Relaxed structures from a DFT study of Sn on In's site in InP (F-43m)

They can include metastable forms, forms that only their symmetry keeps from distorting, and reference structures, such as a clean host or a free molecule. Many lattices were held, and may come from another functional. Learned potentials proposed many of the starting structures, and made any amorphous part.

A supercell with the defect (107 In, 108 P and 1 Sn atoms, charge +1), relaxed in r2SCAN:
216
Lattice="0 0 17.7201 0 17.7203 0 -17.7203 0 0" pbc="T T T"
In -11.817 -0.001 -0.001
In 0.002 0.001 -0.001
In -2.955 2.95 0.002
In -17.716 5.906 0.001
In -11.819 11.814 0.002
In -14.765 14.768 0.001
In -8.86 14.771 0
P -16.246 1.479 1.478
P -10.338 1.476 1.477
P -4.429 1.473 1.476
P -13.291 4.429 1.479
P -7.383 4.418 1.477
P -1.486 4.439 1.475
P -16.241 7.383 1.476
P -10.348 7.384 1.476
P -4.447 7.4 1.494
P -13.294 10.338 1.476
P -7.367 10.32 1.492
P -1.465 10.337 1.476
P -16.243 13.292 1.478
P -10.329 13.282 1.475
P -4.43 13.301 1.477
P -13.288 16.241 1.478
P -7.385 16.247 1.476
P -1.476 16.244 1.478
In -8.87 5.897 2.925
In -2.942 11.824 2.925
In -14.766 -0.001 2.955
In -8.863 0 2.954
In -2.952 0.001 2.955
In -5.906 2.941 2.954
In -11.811 2.955 2.953
In -0.004 2.957 2.955
In -14.767 5.904 2.953
In -2.942 5.897 2.982
In -17.707 8.86 2.953
In -11.828 8.862 2.955
Sn -5.908 8.861 2.951
In -14.767 11.816 2.953
In -8.871 11.825 2.98
In -11.811 14.764 2.955
In -5.908 14.78 2.952
In -0.002 14.763 2.953
P -13.288 1.48 4.429
P -7.384 1.474 4.431
P -1.475 1.476 4.43
P -16.242 4.429 4.429
P -10.329 4.439 4.431
P -4.429 4.419 4.431
P -13.293 7.382 4.431
P -7.365 7.401 4.412
P -1.464 7.383 4.43
P -16.24 10.338 4.431
P -10.348 10.337 4.43
P -4.447 10.319 4.412
P -13.291 13.291 4.429
P -7.383 13.301 4.43
P -1.486 13.281 4.431
P -16.246 16.241 4.429
P -10.338 16.244 4.429
P -4.429 16.246 4.431
In -17.718 -0.001 5.906
In -11.816 0 5.907
In -5.906 0.001 5.908
In -2.947 2.945 5.914
In -14.766 2.951 5.908
In -8.858 2.951 5.905
In -17.713 5.899 5.914
In -11.816 5.908 5.906
In -5.877 5.898 5.918
In -2.943 8.832 5.917
In -14.766 8.861 5.908
In -8.871 8.888 5.917
In -17.715 11.813 5.905
In -11.822 11.82 5.915
In -5.936 11.823 5.918
In -14.768 14.769 5.907
In -8.868 14.775 5.914
In -2.954 14.77 5.906
P -16.243 1.476 7.383
P -10.336 1.478 7.383
P -4.431 1.476 7.385
P -13.289 4.431 7.382
P -7.385 4.439 7.374
P -1.475 4.428 7.385
P -16.242 7.384 7.385
P -10.328 7.382 7.375
P -4.429 7.383 7.396
P -13.291 10.336 7.385
P -7.383 10.336 7.395
P -1.485 10.338 7.375
P -16.245 13.289 7.382
P -10.338 13.291 7.385
P -4.429 13.281 7.374
P -13.291 16.244 7.383
P -7.382 16.244 7.384
P -1.477 16.242 7.383
In -14.766 0 8.861
In -8.861 0.001 8.862
In -2.954 -0.002 8.862
In -17.717 2.951 8.863
In -11.815 2.954 8.862
In -5.905 2.957 8.856
In -14.765 5.905 8.863
In -8.859 5.907 8.864
In -2.946 5.899 8.868
In -11.811 8.861 8.856
In -5.906 8.86 8.874
In -0.003 8.859 8.857
In -14.767 11.815 8.86
In -8.868 11.821 8.869
In -2.955 11.813 8.865
In -11.817 14.769 8.861
In -5.907 14.763 8.858
In 0 14.766 8.86
P -13.29 1.477 10.336
P -7.382 1.479 10.334
P -1.477 1.476 10.337
P -16.243 4.43 10.338
P -10.336 4.431 10.335
P -4.431 4.429 10.339
P -13.287 7.385 10.334
P -7.384 7.383 10.339
P -1.475 7.384 10.338
P -16.246 10.336 10.335
P -10.338 10.336 10.337
P -4.429 10.338 10.34
P -13.291 13.29 10.338
P -7.383 13.291 10.337
P -1.478 13.289 10.335
P -16.244 16.243 10.336
P -10.337 16.244 10.337
P -4.432 16.241 10.334
In -11.816 0.002 11.814
In -5.906 -0.001 11.814
In 0.001 0 11.814
In -14.767 2.952 11.813
In -8.862 2.953 11.813
In -2.953 2.951 11.814
In -17.717 5.905 11.816
In -11.816 5.906 11.812
In -5.907 5.904 11.813
In -14.766 8.858 11.814
In -8.863 8.86 11.814
In -2.952 8.861 11.814
In -11.815 11.814 11.814
In -5.907 11.817 11.813
In 0 11.815 11.813
In -14.767 14.768 11.813
In -8.86 14.768 11.815
In -2.953 14.769 11.812
P -16.244 1.477 13.29
P -10.337 1.476 13.289
P -4.431 1.48 13.292
P -13.291 4.43 13.289
P -7.382 4.429 13.289
P -1.478 4.431 13.291
P -16.246 7.385 13.293
P -10.338 7.384 13.289
P -4.429 7.382 13.287
P -13.288 10.336 13.292
P -7.385 10.338 13.287
P -1.475 10.336 13.289
P -16.243 13.29 13.289
P -10.337 13.29 13.291
P -4.431 13.292 13.289
P -13.29 16.243 13.29
P -7.382 16.241 13.292
P -1.477 16.244 13.289
In -14.766 0.002 14.765
In -8.861 -0.001 14.763
In -2.954 0 14.764
In -11.816 2.951 14.764
In -5.907 2.956 14.769
In 0.002 2.954 14.765
In -14.768 5.906 14.765
In -8.868 5.899 14.757
In -2.954 5.908 14.764
In -11.812 8.858 14.768
In -5.905 8.862 14.753
In -0.003 8.861 14.769
In -14.766 11.815 14.765
In -8.859 11.814 14.762
In -2.945 11.82 14.758
In -11.814 14.768 14.766
In -5.906 14.765 14.769
In 0.001 14.769 14.763
P -13.291 1.476 16.244
P -7.383 1.476 16.242
P -1.477 1.478 16.244
P -16.245 4.431 16.244
P -10.338 4.429 16.242
P -13.291 7.384 16.242
P -7.384 7.384 16.232
P -16.243 10.336 16.242
P -4.43 10.338 16.232
P -13.289 13.29 16.243
P -1.475 13.292 16.242
P -16.243 16.244 16.243
P -10.337 16.243 16.244
P -4.431 16.245 16.242
P -4.429 4.439 16.251
P -1.485 7.382 16.252
P -10.33 10.339 16.251
P -7.386 13.282 16.252
In -5.906 0 17.717
In -8.868 2.945 17.712
In -14.767 2.953 17.718
In -11.823 5.899 17.713
In -5.935 5.896 17.709
In -8.873 8.833 17.707
In -14.766 8.86 17.717
In -2.942 8.889 17.708
In -17.711 11.821 17.712
In -5.88 11.825 17.709
In -2.946 14.775 17.712
